Relaxed structures from a DFT study of an O vacancy in a stack of amorphous Al2O3 between W(110) electrodes

They can include metastable forms and reference structures, such as a clean host or a free molecule. Learned potentials proposed many of the starting structures, and made any amorphous part.

A periodic cell (Al66O98W80), relaxed in r2SCAN:
244
Lattice="10.3903 0 0 -0.9665 10.9352 0 0.3801 0.9624 27.1778" pbc="T T T"
W 9.952 0.82 0.015
W 1.867 2.995 0.049
W 4.099 7.749 -0.002
W 2.076 0.225 0.054
W 6.821 7.124 0.091
W 1.322 8.526 0.087
W 9.167 9.038 0.075
W 6.427 9.875 0.095
W 4.337 5.035 0.157
W 5.992 0.627 2.245
W 3.363 1.283 2.249
W 0.688 1.982 2.2
W 8.427 2.663 2.161
W 5.778 3.35 2.234
W 3.084 4.007 2.238
W 0.421 4.747 2.168
W 8.191 5.387 2.167
W 2.857 6.792 2.229
W 0.199 7.437 2.207
W 7.946 8.12 2.248
W 2.619 9.499 2.22
W 7.689 10.868 2.214
W 5.526 6.097 2.266
W 5.254 8.821 2.258
W -0.049 10.189 2.274
W 7.206 1.64 4.442
W 9.615 3.698 4.439
W 6.969 4.379 4.438
W 1.633 5.759 4.447
W 2.127 0.281 4.472
W 9.86 0.975 4.465
W 4.544 2.33 4.458
W 1.878 3.02 4.452
W 4.292 5.08 4.458
W 9.373 6.438 4.461
W 6.715 7.118 4.47
W 4.048 7.809 4.466
W 1.397 8.487 4.483
W 9.137 9.17 4.487
W 6.474 9.849 4.481
W 3.813 10.531 4.487
W 5.751 3.364 6.649
W 5.998 0.646 6.716
W 3.326 1.312 6.711
W 0.68 1.979 6.713
W 8.404 2.696 6.677
W 3.085 4.037 6.658
W 0.421 4.742 6.675
W 8.144 5.45 6.668
W 5.489 6.093 6.684
W 2.826 6.792 6.716
W 0.175 7.482 6.738
W 7.936 8.15 6.716
W 5.271 8.822 6.724
W 2.602 9.521 6.73
W 7.683 10.873 6.708
W -0.041 10.193 6.759
W 9.519 3.767 8.802
W 1.675 5.692 8.827
W 9.853 0.979 8.86
W 7.118 1.65 8.908
W 4.446 2.335 8.882
W 1.853 3.102 8.906
W 6.922 4.333 8.87
W 4.25 5.034 8.881
W 9.403 6.476 8.923
W 6.52 9.786 8.865
W 6.751 7.127 8.964
W 4.018 7.779 8.973
W 1.463 8.521 9.043
W 9.073 9.306 9.022
W 3.827 10.47 8.951
W 1.316 11.132 9.02
O 0.161 2.517 10.11
O 5.522 10.986 10.239
O 2.843 1.907 10.294
O 0.761 6.912 10.28
Al 5.613 3.498 11.089
Al 5.23 6.449 11.121
Al 8.062 4.953 11.159
Al 7.826 7.701 11.261
O 8.719 9.207 11.423
Al 2.149 7.076 11.56
Al 2.139 10.088 11.629
Al 0.043 2.732 11.834
Al 6.219 0.498 11.922
Al 2.921 2.024 12.081
O 6.335 4.985 12.097
O 8.73 6.419 12.146
O 6.313 2.222 12.212
O 9.35 4.042 12.184
O 3.693 6.117 12.155
O 1.657 3.261 12.327
O 2.104 0.472 12.446
O 4.151 3.343 12.362
Al 8.261 10.559 12.394
O 9.968 1.2 12.489
O 3.629 10.957 12.474
O 6.221 7.455 12.577
O 1.678 8.58 12.606
O 1.302 5.882 12.664
O 6.5 10.377 12.67
Al 2.723 4.691 12.867
Al 10.015 5.518 12.953
Al 5.963 8.93 13.545
Al 5.311 2.611 13.721
Al 6.178 5.813 13.665
Al 0.934 0.533 13.806
O 9.008 10.272 14.016
O 4.361 9.246 14.209
O 3.753 1.713 14.341
Al 0.989 8.52 14.278
O 6.179 1.164 14.528
Al 3.761 11.015 14.462
O 0.924 2.168 14.609
O 5.651 4.152 14.594
O 2.922 4.348 14.615
O 9.993 5.064 14.669
O 4.94 6.593 14.778
O 1.058 10.236 14.835
O 8.231 3.051 14.912
O 7.492 5.958 14.904
O 9.801 7.818 14.947
O 7.006 8.58 14.921
Al 9.964 3.307 15.066
O 2.16 7.682 15.289
Al 3.886 7.921 15.314
Al 8.634 9.159 15.311
Al 2.617 2.654 15.414
Al 7.503 1.529 15.742
Al 7.093 4.24 15.812
Al 4.196 4.947 15.847
Al 9.18 6.272 15.804
Al 6.352 7.201 16.006
O 3.433 10.569 16.257
O 9.26 1.266 16.406
Al 1.665 10.488 16.544
O 2.048 1.231 16.704
O 6.612 2.752 16.741
O 0.376 3.421 16.706
O 4.983 8.308 16.69
O 6.237 10.94 16.733
O 3.598 3.424 16.759
O 5.892 5.435 16.784
O 3.308 6.157 16.917
O 8.822 9.658 16.975
O 8.387 4.901 17.054
Al 1.729 7.18 17.054
Al 0.408 1.702 17.166
O 0.191 6.19 17.154
O 7.769 7.276 17.154
Al 4.866 9.997 17.242
O 1.31 8.97 17.348
Al 9.98 4.59 17.738
Al 7.778 11.05 17.771
Al 6.976 5.78 18.214
Al 8.51 8.493 18.345
Al 6.459 2.551 18.433
Al 3.424 3.1 18.468
O 10.373 0.867 18.681
Al 3.798 6.352 18.674
O 2.36 7.364 18.827
O 7.806 1.483 18.884
O 4.794 2.008 18.898
O 5.517 6.734 19.025
O 7.394 9.735 19.005
O 4.709 10.235 19
O 6.674 4.208 19.142
O 1.851 10.732 19.135
O 9.806 3.727 19.225
Al 1.438 8.879 19.208
O 1.938 2.573 19.29
O 3.551 4.683 19.281
O -0.318 8.313 19.327
O 7.984 6.962 19.614
Al 1.436 0.887 19.735
Al 3.586 11.364 19.784
Al 8.92 2.153 20.147
Al 6.299 10.455 20.257
Al 0.768 3.754 20.458
Al 9.6 7.047 20.461
Al 6.346 7.283 20.464
Al 6.531 4.136 20.907
O 0.133 5.549 20.915
Al 3.594 4.724 21.081
O 1.85 8.801 21.053
O 5.096 11.666 21.088
O 10.403 2.326 21.154
O 3.728 6.437 21.239
O 6.11 8.856 21.227
O 7.668 11.487 21.185
O 3.644 0.767 21.311
O 7.703 2.932 21.277
O 0.13 10.958 21.255
O 4.91 3.566 21.412
O 6.615 5.823 21.479
O 2.161 3.869 21.615
Al 1.65 10.358 21.915
Al 2.753 7.611 22.065
Al 4.755 1.887 22.162
O 9.495 7.511 22.162
Al 10.297 0.907 22.342
Al 7.416 1.361 22.365
Al -0.043 5.917 22.706
O 3.864 8.825 22.797
Al 7.183 6.074 23.13
Al 5.748 9.053 23.065
O 8.669 5.146 23.209
O 1.568 6.722 23.159
O 6.089 2.107 23.332
Al 2.085 3.24 23.307
O 6.386 10.691 23.403
O 1.178 1.678 23.477
O 8.931 1.896 23.467
O 7.198 7.849 23.45
Al 8.911 8.524 23.538
O 9.026 10.31 23.47
O 3.596 2.076 23.625
O 1.844 10.257 23.667
O 0.524 4.38 23.753
O 3.078 4.586 24.031
Al 9.217 3.642 24.08
O 5.761 5.712 24.066
Al 3.42 9.525 24.433
Al 7.742 11.084 24.502
Al 1.357 11.752 24.586
Al 1.811 5.689 24.673
Al 5.08 1.979 24.817
O 5.108 8.674 24.795
O 9.656 7.625 24.857
O 3.999 11.12 25.045
Al 4.551 4.722 25.056
Al 5.764 7.096 25.28
O 8.475 4.047 25.694
O 2.777 8.556 25.83
O 7.837 9.753 25.826
O 8.582 1.322 25.907
W 9.849 7.33 26.708
W 7.571 2.654 27.129
W 10.038 4.603 27.146
W 2.046 6.659 27.097
W 4.208 11.427 27.143
W 5 3.214 27.16
W 7.374 5.405 27.169

A periodic cell (Al66O98W80), relaxed in r2SCAN:
244
Lattice="10.3903 0 0 -0.9665 10.9352 0 0.3801 0.9624 27.1778" pbc="T T T"
W 9.967 0.831 0.024
W 7.012 4.449 0.006
W 4.11 7.757 0.005
W 2.092 0.229 0.064
W 1.879 2.995 0.068
W 6.837 7.129 0.104
W 1.337 8.531 0.102
W 9.184 9.045 0.087
W 6.445 9.882 0.107
W 4.348 5.038 0.165
W 0.711 1.991 2.215
W 8.449 2.67 2.175
W 5.798 3.358 2.245
W 0.44 4.757 2.185
W 8.213 5.396 2.18
W 2.879 6.798 2.243
W 0.221 7.443 2.223
W 2.641 9.505 2.234
W 7.71 10.875 2.229
W 6.014 0.634 2.257
W 3.384 1.288 2.26
W 3.108 4.017 2.253
W 5.548 6.106 2.281
W 7.966 8.126 2.264
W 5.275 8.829 2.273
W -0.031 10.197 2.287
W 2.151 0.285 4.488
W 9.878 0.979 4.488
W 7.23 1.646 4.456
W 4.57 2.336 4.47
W 1.903 3.027 4.466
W 9.643 3.705 4.454
W 6.993 4.384 4.456
W 4.318 5.083 4.475
W 1.664 5.764 4.467
W 9.394 6.445 4.486
W 6.741 7.123 4.491
W 4.075 7.816 4.49
W 1.416 8.491 4.494
W 9.157 9.174 4.5
W 6.5 9.851 4.499
W 3.837 10.535 4.501
W 6.041 0.64 6.724
W 3.355 1.335 6.716
W 0.717 1.987 6.731
W 8.437 2.692 6.701
W 5.779 3.36 6.671
W 3.126 4.036 6.681
W 0.454 4.739 6.695
W 8.177 5.447 6.683
W 5.517 6.096 6.712
W 2.857 6.787 6.736
W 2.629 9.512 6.74
W 7.721 10.875 6.727
W 0.202 7.485 6.757
W 7.958 8.175 6.76
W 5.303 8.819 6.752
W -0.013 10.196 6.775
W 9.573 3.767 8.817
W 1.739 5.69 8.841
W 9.851 0.956 8.903
W 7.199 1.622 8.929
W 4.534 2.238 8.929
W 1.92 3.075 8.928
W 6.971 4.337 8.9
W 4.293 5.036 8.886
W 3.821 10.52 8.866
W 9.455 6.467 8.954
W 6.824 7.062 8.967
W 9.083 9.278 9.044
W 6.494 9.837 8.983
W 1.28 11.105 9.021
W 4.113 7.805 9.071
W 1.502 8.513 9.063
O 0.217 2.517 10.105
O 2.912 1.844 10.311
O 0.79 6.893 10.288
O 4.866 9.606 10.354
Al 5.694 3.442 11.098
Al 5.318 6.369 11.122
Al 8.135 4.918 11.183
Al 7.861 7.69 11.274
Al 6.108 0.405 11.409
O 8.687 9.238 11.414
Al 2.183 7.04 11.572
Al 1.998 10.041 11.611
Al 0.139 2.712 11.84
O 6.332 2.099 12.142
O 6.408 4.95 12.106
O 3.753 6.07 12.126
O 8.792 6.411 12.137
Al 3.067 1.848 12.177
O 9.438 4.026 12.19
O 1.772 3.155 12.315
O 4.23 3.321 12.331
Al 8.122 10.626 12.312
O 3.491 11.092 12.305
O 1.022 11.333 12.429
O 9.92 1.219 12.453
O 6.235 7.427 12.545
O 6.363 10.387 12.498
O 1.365 5.805 12.632
O 1.649 8.53 12.616
Al 2.796 4.603 12.811
Al 10.074 5.508 12.952
Al 5.922 8.955 13.434
Al 5.399 2.58 13.652
Al 6.157 5.795 13.663
Al 0.81 0.52 13.767
O 8.845 10.309 13.974
O 4.299 9.261 14.075
O 3.708 1.691 14.222
Al 0.926 8.513 14.275
Al 3.771 11.031 14.364
O 6.154 1.18 14.556
O 0.876 2.165 14.581
O 5.653 4.137 14.564
O 2.926 4.321 14.581
O 9.983 5.083 14.667
O 4.897 6.593 14.747
O 0.916 10.22 14.82
O 8.209 3.064 14.906
O 7.462 5.971 14.897
O 9.734 7.831 14.921
O 6.922 8.599 14.864
Al 9.941 3.321 15.047
Al 3.849 7.958 15.223
O 2.125 7.693 15.271
Al 8.553 9.178 15.268
Al 2.602 2.636 15.359
Al 7.483 1.536 15.743
Al 7.066 4.244 15.805
Al 4.16 4.938 15.828
Al 9.14 6.286 15.787
Al 6.298 7.22 15.971
O 3.389 10.56 16.161
O 9.23 1.268 16.404
Al 1.62 10.481 16.474
O 4.915 8.327 16.628
O 2.026 1.228 16.666
O 6.603 2.763 16.746
O 0.343 3.426 16.692
O 3.578 3.396 16.726
O 6.203 10.945 16.731
O 5.848 5.436 16.761
O 3.257 6.123 16.909
O 8.773 9.654 16.944
O 8.355 4.921 17.046
Al 1.711 7.184 17.04
Al 0.387 1.704 17.144
O 0.157 6.209 17.141
O 7.704 7.294 17.138
Al 4.81 10.014 17.201
O 1.301 8.983 17.334
Al 9.952 4.601 17.722
Al 7.75 11.049 17.757
Al 6.938 5.79 18.187
Al 8.481 8.496 18.325
Al 6.438 2.556 18.434
Al 3.401 3.096 18.442
Al 3.77 6.346 18.647
O 10.358 0.867 18.664
O 2.342 7.37 18.815
O 7.782 1.481 18.888
O 4.772 2.013 18.892
O 5.487 6.743 19.008
O 7.378 9.741 19.001
O 4.672 10.241 18.969
O 6.65 4.219 19.133
O 1.83 10.737 19.148
O 9.788 3.735 19.213
Al 1.423 8.888 19.194
O 1.919 2.575 19.278
O 3.534 4.678 19.266
O -0.337 8.323 19.311
O 7.963 6.975 19.599
Al 1.413 0.889 19.726
Al 3.56 11.366 19.774
Al 8.903 2.161 20.14
Al 6.284 10.466 20.243
Al 0.754 3.759 20.443
Al 9.58 7.058 20.448
Al 6.324 7.292 20.446
Al 6.515 4.146 20.897
O 0.115 5.557 20.905
O 10.387 2.334 21.147
Al 3.579 4.724 21.065
O 1.838 8.803 21.051
O 5.084 11.666 21.081
O 3.711 6.433 21.241
O 6.093 8.864 21.22
O 7.657 11.494 21.186
O 3.635 0.77 21.314
O 7.685 2.94 21.272
O 0.116 10.968 21.256
O 4.897 3.572 21.409
O 6.598 5.835 21.469
O 2.145 3.875 21.609
Al 1.637 10.363 21.91
Al 2.74 7.613 22.063
Al 4.743 1.893 22.158
O 9.48 7.516 22.155
Al 10.282 0.915 22.337
Al 7.404 1.365 22.36
Al -0.055 5.922 22.694
O 3.856 8.818 22.806
Al 7.167 6.082 23.118
Al 5.739 9.057 23.061
O 8.654 5.153 23.206
O 1.552 6.725 23.159
O 6.076 2.108 23.329
Al 2.071 3.249 23.303
O 6.377 10.695 23.406
O 1.164 1.687 23.48
O 8.916 1.904 23.468
O 7.188 7.856 23.453
Al 8.902 8.53 23.535
O 9.017 10.316 23.472
O 3.585 2.082 23.629
O 1.84 10.265 23.667
O 0.51 4.388 23.753
O 3.06 4.588 24.045
Al 9.203 3.651 24.077
O 5.754 5.722 24.07
Al 3.416 9.53 24.438
Al 7.735 11.091 24.504
Al 1.349 11.761 24.582
Al 1.791 5.696 24.674
Al 5.071 1.985 24.817
O 5.108 8.684 24.805
O 9.652 7.638 24.86
Al 4.54 4.735 25.06
O 3.996 11.126 25.055
Al 5.771 7.107 25.284
O 8.485 4.054 25.704
O 2.784 8.559 25.841
O 7.843 9.762 25.838
O 8.606 1.328 25.917
W 9.86 7.338 26.706
W 7.591 2.663 27.141
W 2.06 6.663 27.101
W 5.016 3.222 27.167
W 10.056 4.611 27.154
W 4.224 11.432 27.15
